Relaxed structures from a DFT study of EtCpH adsorbed on Ru(0001)

They can include metastable forms and reference structures, such as a clean host or a free molecule. Learned potentials proposed many of the starting structures, and made any amorphous part.

A slab (C7H10Ru64), relaxed in rev-vdW-DF2 with the first 32 atoms held:
81
Lattice="10.8425 0 0 -5.4212 9.3898 0 0 0 25" pbc="T T F"
Ru 0 1.565 6
Ru 2.711 1.565 6
Ru 5.421 1.565 6
Ru 8.132 1.565 6
Ru -1.355 3.912 6
Ru 1.355 3.912 6
Ru 4.066 3.912 6
Ru 6.777 3.912 6
Ru -2.711 6.26 6
Ru 0 6.26 6
Ru 2.711 6.26 6
Ru 5.421 6.26 6
Ru -4.066 8.607 6
Ru -1.355 8.607 6
Ru 1.355 8.607 6
Ru 4.066 8.607 6
Ru 1.355 0.783 8.138
Ru 4.066 0.783 8.138
Ru 6.777 0.783 8.138
Ru 9.487 0.783 8.138
Ru 0 3.13 8.138
Ru 2.711 3.13 8.138
Ru 5.421 3.13 8.138
Ru 8.132 3.13 8.138
Ru -1.355 5.477 8.138
Ru 1.355 5.477 8.138
Ru 4.066 5.477 8.138
Ru 6.777 5.477 8.138
Ru -2.711 7.825 8.138
Ru 0 7.825 8.138
Ru 2.711 7.825 8.138
Ru 5.421 7.825 8.138
Ru -1.344 8.604 10.242
Ru 1.355 8.604 10.242
Ru 0.011 1.561 10.273
Ru 2.727 1.561 10.273
Ru 5.425 1.552 10.272
Ru 8.138 1.562 10.264
Ru -1.349 3.915 10.278
Ru 1.361 3.918 10.276
Ru 4.073 3.915 10.28
Ru 6.783 3.914 10.274
Ru -2.708 6.258 10.269
Ru 0.008 6.259 10.279
Ru 2.723 6.258 10.269
Ru 5.428 6.256 10.263
Ru -4.053 8.613 10.26
Ru 4.069 8.613 10.257
Ru 1.338 0.766 12.325
Ru 9.528 0.781 12.323
Ru -0.01 3.134 12.323
Ru 2.691 3.148 12.331
Ru 8.17 3.149 12.32
Ru 5.425 3.161 12.342
Ru -1.353 5.478 12.33
Ru 1.357 5.494 12.326
Ru 4.067 5.513 12.327
Ru 6.785 5.504 12.328
Ru -2.733 7.819 12.315
Ru -0.003 7.834 12.325
Ru 2.733 7.815 12.312
Ru 5.421 7.831 12.327
Ru 6.811 0.819 12.427
Ru 4.065 0.799 12.473
H 5.365 3.204 14.337
C -0.569 9.284 14.435
C 0.905 9.38 14.447
C 6.696 1.379 14.525
H 2.204 3.196 14.485
C 4.282 1.223 14.597
C 5.45 2.179 14.842
H -1.084 8.399 14.819
H 1.534 8.561 14.801
H 7.652 1.683 14.957
H 2.251 0.721 15.111
C 3.044 1.411 15.452
C 2.519 2.837 15.497
H 5.465 2.51 15.905
H 3.266 3.554 15.87
H 1.616 2.916 16.12
H 3.301 1.101 16.486

A slab (C7H10Ru64), relaxed in rev-vdW-DF2 with the first 32 atoms held:
81
Lattice="10.8425 0 0 -5.4212 9.3898 0 0 0 25" pbc="T T F"
Ru 0 1.565 6
Ru 2.711 1.565 6
Ru 5.421 1.565 6
Ru 8.132 1.565 6
Ru -1.355 3.912 6
Ru 1.355 3.912 6
Ru 4.066 3.912 6
Ru 6.777 3.912 6
Ru -2.711 6.26 6
Ru 0 6.26 6
Ru 2.711 6.26 6
Ru 5.421 6.26 6
Ru -4.066 8.607 6
Ru -1.355 8.607 6
Ru 1.355 8.607 6
Ru 4.066 8.607 6
Ru 1.355 0.783 8.138
Ru 4.066 0.783 8.138
Ru 6.777 0.783 8.138
Ru 9.487 0.783 8.138
Ru 0 3.13 8.138
Ru 2.711 3.13 8.138
Ru 5.421 3.13 8.138
Ru 8.132 3.13 8.138
Ru -1.355 5.477 8.138
Ru 1.355 5.477 8.138
Ru 4.066 5.477 8.138
Ru 6.777 5.477 8.138
Ru -2.711 7.825 8.138
Ru 0 7.825 8.138
Ru 2.711 7.825 8.138
Ru 5.421 7.825 8.138
Ru 2.721 1.566 10.242
Ru 4.069 3.905 10.242
Ru 0.006 1.555 10.272
Ru 5.416 1.567 10.27
Ru 8.144 1.558 10.274
Ru -1.343 3.904 10.279
Ru 1.365 3.907 10.281
Ru 6.782 3.908 10.267
Ru 5.435 6.248 10.258
Ru -2.703 6.256 10.274
Ru 0.014 6.253 10.277
Ru 2.723 6.259 10.273
Ru -4.048 8.602 10.261
Ru -1.346 8.608 10.266
Ru 1.366 8.599 10.275
Ru 4.074 8.603 10.263
Ru 1.342 0.764 12.315
Ru 6.803 0.762 12.338
Ru 9.52 0.774 12.328
Ru 0.006 3.122 12.331
Ru 2.721 3.121 12.323
Ru 8.166 3.15 12.32
Ru -1.347 5.467 12.329
Ru 1.366 5.476 12.331
Ru 4.077 5.496 12.315
Ru 6.793 5.502 12.326
Ru -2.722 7.805 12.326
Ru 0.008 7.786 12.319
Ru 2.736 7.801 12.327
Ru 5.426 7.821 12.33
Ru 5.459 3.128 12.439
Ru 4.089 0.758 12.457
H 6.861 0.642 14.278
C 3.699 1.752 14.472
C 5.874 2.691 14.527
C 4.47 3.011 14.469
C 4.605 0.631 14.575
C 6.001 1.205 14.802
H 2.67 1.711 14.841
H 4.049 3.947 14.842
H -2.194 8.415 14.941
H 6.589 3.38 14.981
H -0.497 7.94 15.038
C -1.204 8.751 15.304
H 6.336 1.034 15.848
C -1.256 8.914 16.83
H 3.45 0.309 17.116
H -0.274 9.18 17.248
H -1.574 7.974 17.303

A slab (C7H10Ru64), relaxed in rev-vdW-DF2 with the first 32 atoms held:
81
Lattice="10.8425 0 0 -5.4212 9.3898 0 0 0 25" pbc="T T F"
Ru 0 1.565 6
Ru 2.711 1.565 6
Ru 5.421 1.565 6
Ru 8.132 1.565 6
Ru -1.355 3.912 6
Ru 1.355 3.912 6
Ru 4.066 3.912 6
Ru 6.777 3.912 6
Ru -2.711 6.26 6
Ru 0 6.26 6
Ru 2.711 6.26 6
Ru 5.421 6.26 6
Ru -4.066 8.607 6
Ru -1.355 8.607 6
Ru 1.355 8.607 6
Ru 4.066 8.607 6
Ru 1.355 0.783 8.138
Ru 4.066 0.783 8.138
Ru 6.777 0.783 8.138
Ru 9.487 0.783 8.138
Ru 0 3.13 8.138
Ru 2.711 3.13 8.138
Ru 5.421 3.13 8.138
Ru 8.132 3.13 8.138
Ru -1.355 5.477 8.138
Ru 1.355 5.477 8.138
Ru 4.066 5.477 8.138
Ru 6.777 5.477 8.138
Ru -2.711 7.825 8.138
Ru 0 7.825 8.138
Ru 2.711 7.825 8.138
Ru 5.421 7.825 8.138
Ru 2.714 1.561 10.249
Ru 0.007 1.561 10.275
Ru 5.423 1.563 10.252
Ru 8.137 1.558 10.264
Ru -1.351 3.905 10.281
Ru 1.357 3.91 10.277
Ru 4.067 3.908 10.256
Ru 6.778 3.908 10.273
Ru 0.005 6.243 10.278
Ru -2.7 6.26 10.277
Ru 2.724 6.258 10.28
Ru 5.426 6.254 10.267
Ru -4.057 8.605 10.261
Ru -1.348 8.613 10.273
Ru 1.362 8.597 10.251
Ru 4.073 8.605 10.267
Ru 1.342 0.767 12.329
Ru 9.516 0.772 12.327
Ru 0.007 3.124 12.335
Ru 2.678 3.137 12.33
Ru 8.159 3.13 12.335
Ru -1.341 5.477 12.333
Ru 1.366 5.471 12.334
Ru 4.05 5.504 12.332
Ru 6.796 5.499 12.334
Ru -2.71 7.834 12.326
Ru -0.003 7.781 12.316
Ru 2.725 7.819 12.327
Ru 5.419 7.837 12.33
Ru 4.098 0.756 12.382
Ru 6.78 0.764 12.365
Ru 5.43 3.172 12.383
C 4.841 0.857 14.433
C 4.388 2.24 14.374
C 6.336 0.896 14.473
C 5.511 3.16 14.542
H 6.897 5.677 14.475
H 7.687 2.67 14.646
H 3.37 2.535 14.669
H 4.431 5.014 14.82
H 4.268 0.102 14.979
H 6.822 0.061 14.993
C 6.692 2.294 14.984
C 5.26 4.449 15.3
C 6.477 5.344 15.459
H 7.303 4.836 15.978
H 6.231 6.27 15.997
H 6.748 2.294 16.099
H 4.889 4.184 16.312

A slab (C7H10Ru64), relaxed in rev-vdW-DF2 with the first 32 atoms held:
81
Lattice="10.8425 0 0 -5.4212 9.3898 0 0 0 25" pbc="T T F"
Ru 0 1.565 6
Ru 2.711 1.565 6
Ru 5.421 1.565 6
Ru 8.132 1.565 6
Ru -1.355 3.912 6
Ru 1.355 3.912 6
Ru 4.066 3.912 6
Ru 6.777 3.912 6
Ru -2.711 6.26 6
Ru 0 6.26 6
Ru 2.711 6.26 6
Ru 5.421 6.26 6
Ru -4.066 8.607 6
Ru -1.355 8.607 6
Ru 1.355 8.607 6
Ru 4.066 8.607 6
Ru 1.355 0.783 8.138
Ru 4.066 0.783 8.138
Ru 6.777 0.783 8.138
Ru 9.487 0.783 8.138
Ru 0 3.13 8.138
Ru 2.711 3.13 8.138
Ru 5.421 3.13 8.138
Ru 8.132 3.13 8.138
Ru -1.355 5.477 8.138
Ru 1.355 5.477 8.138
Ru 4.066 5.477 8.138
Ru 6.777 5.477 8.138
Ru -2.711 7.825 8.138
Ru 0 7.825 8.138
Ru 2.711 7.825 8.138
Ru 5.421 7.825 8.138
Ru -2.699 6.255 10.242
Ru 0 6.258 10.241
Ru 0.009 1.567 10.278
Ru 2.719 1.568 10.274
Ru 5.426 1.566 10.281
Ru 8.14 1.571 10.275
Ru -1.35 3.912 10.279
Ru 1.367 3.909 10.27
Ru 4.074 3.909 10.263
Ru 6.779 3.911 10.269
Ru 2.711 6.268 10.261
Ru 5.431 6.264 10.257
Ru -4.058 8.605 10.265
Ru -1.344 8.594 10.273
Ru 1.355 8.603 10.272
Ru 4.069 8.603 10.274
Ru 1.326 0.798 12.32
Ru 4.069 0.813 12.342
Ru 6.805 0.805 12.332
Ru 9.508 0.788 12.323
Ru 0.007 3.13 12.33
Ru 8.14 3.147 12.325
Ru 2.707 3.157 12.329
Ru 5.426 3.164 12.326
Ru -1.346 5.489 12.325
Ru 1.381 5.474 12.311
Ru 4.07 5.483 12.328
Ru 6.758 5.466 12.315
Ru 2.736 7.808 12.325
Ru 5.389 7.822 12.324
Ru -2.731 7.857 12.429
Ru 0.015 7.843 12.474
H 4.115 0.849 14.34
C -0.744 6.938 14.437
C -2.219 7.012 14.447
H 7.295 0.879 14.474
C -2.611 8.395 14.53
C -0.194 8.275 14.597
H -0.215 6.06 14.82
H -2.836 6.184 14.801
C -1.375 9.213 14.846
H -3.568 8.682 14.969
H 1.845 7.802 15.106
C 1.044 8.482 15.447
C 6.972 0.525 15.486
H 6.213 1.235 15.845
H 4.03 0.152 15.91
H 7.868 0.62 16.117
H 0.795 8.172 16.483

A slab (C7H10Ru64), relaxed in rev-vdW-DF2 with the first 32 atoms held:
81
Lattice="10.8425 0 0 -5.4212 9.3898 0 0 0 25" pbc="T T F"
Ru 0 1.565 6
Ru 2.711 1.565 6
Ru 5.421 1.565 6
Ru 8.132 1.565 6
Ru -1.355 3.912 6
Ru 1.355 3.912 6
Ru 4.066 3.912 6
Ru 6.777 3.912 6
Ru -2.711 6.26 6
Ru 0 6.26 6
Ru 2.711 6.26 6
Ru 5.421 6.26 6
Ru -4.066 8.607 6
Ru -1.355 8.607 6
Ru 1.355 8.607 6
Ru 4.066 8.607 6
Ru 1.355 0.783 8.138
Ru 4.066 0.783 8.138
Ru 6.777 0.783 8.138
Ru 9.487 0.783 8.138
Ru 0 3.13 8.138
Ru 2.711 3.13 8.138
Ru 5.421 3.13 8.138
Ru 8.132 3.13 8.138
Ru -1.355 5.477 8.138
Ru 1.355 5.477 8.138
Ru 4.066 5.477 8.138
Ru 6.777 5.477 8.138
Ru -2.711 7.825 8.138
Ru 0 7.825 8.138
Ru 2.711 7.825 8.138
Ru 5.421 7.825 8.138
Ru 0.004 1.561 10.266
Ru 2.717 1.557 10.28
Ru 5.423 1.565 10.279
Ru 8.13 1.566 10.254
Ru -1.35 3.903 10.26
Ru 1.36 3.908 10.279
Ru 4.072 3.896 10.278
Ru 6.787 3.909 10.279
Ru -2.701 6.26 10.266
Ru 0.008 6.258 10.263
Ru 2.719 6.257 10.267
Ru 5.425 6.26 10.263
Ru -4.066 8.595 10.26
Ru -1.348 8.602 10.277
Ru 1.354 8.602 10.251
Ru 4.077 8.604 10.255
Ru 1.378 0.786 12.327
Ru 4.075 0.776 12.334
Ru 6.755 0.802 12.335
Ru 2.708 3.121 12.336
Ru 5.432 3.12 12.334
Ru 0.014 3.15 12.328
Ru 8.129 3.158 12.325
Ru 4.065 5.435 12.323
Ru -1.343 5.473 12.329
Ru 1.346 5.467 12.328
Ru 6.796 5.468 12.332
Ru -2.687 7.828 12.324
Ru -0.023 7.81 12.331
Ru 9.507 0.811 12.379
Ru 2.73 7.798 12.35
Ru 5.398 7.785 12.397
C 8.432 0.033 14.366
C 3.279 7.988 14.412
C 9.66 0.772 14.538
H 7.079 5.965 14.538
C 4.771 7.81 14.523
H 7.443 0.456 14.61
H 0.9 0.033 14.751
H 9.63 1.783 14.954
H 4.622 5.702 14.957
H 2.608 7.334 14.984
C 5.282 9.174 15.04
C 5.146 6.595 15.36
C 6.627 6.288 15.505
H -3.637 7.168 15.828
H 6.802 5.47 16.22
H 5.267 9.166 16.157
H 4.718 6.754 16.374
